Relaxed crystal structures

Fe12CoGe3 (Pm-3m), relaxed in r2SCAN:
{"group": "Pm-3m", "cell": {"a": 5.769}, "sites": [["Fe", "1a", 0, 0, 0], ["Fe", "3d", 0.5, 0, 0], ["Fe", "8g", 0.2476, 0.2476, 0.2476], ["Co", "1b", 0.5, 0.5, 0.5], ["Ge", "3c", 0, 0.5, 0.5]]}

Fe14CoAl (R3m), relaxed in r2SCAN:
{"group": "R3m", "cell": {"a": 8.115, "c": 9.899}, "sites": [["Al", "3a", 0, 0, 0], ["Co", "3a", 0, 0, 0.2497], ["Fe", "3a", 0, 0, 0.4924], ["Fe", "3a", 0, 0, 0.7445], ["Fe", "9b", 0.8348, 0.1652, 0.1636], ["Fe", "9b", 0.1661, 0.8339, 0.3287], ["Fe", "9b", 0.8348, 0.1652, 0.4136], ["Fe", "9b", 0.1651, 0.8349, 0.5783]]}

MnFe14Co (R3m), relaxed in r2SCAN:
{"group": "R3m", "cell": {"a": 8.13, "c": 9.917}, "sites": [["Mn", "3a", 0, 0, 0], ["Co", "3a", 0, 0, 0.2483], ["Fe", "3a", 0, 0, 0.4929], ["Fe", "3a", 0, 0, 0.7433], ["Fe", "9b", 0.8349, 0.1651, 0.1632], ["Fe", "9b", 0.1654, 0.8346, 0.3281], ["Fe", "9b", 0.8357, 0.1643, 0.4135], ["Fe", "9b", 0.1644, 0.8356, 0.5784]]}
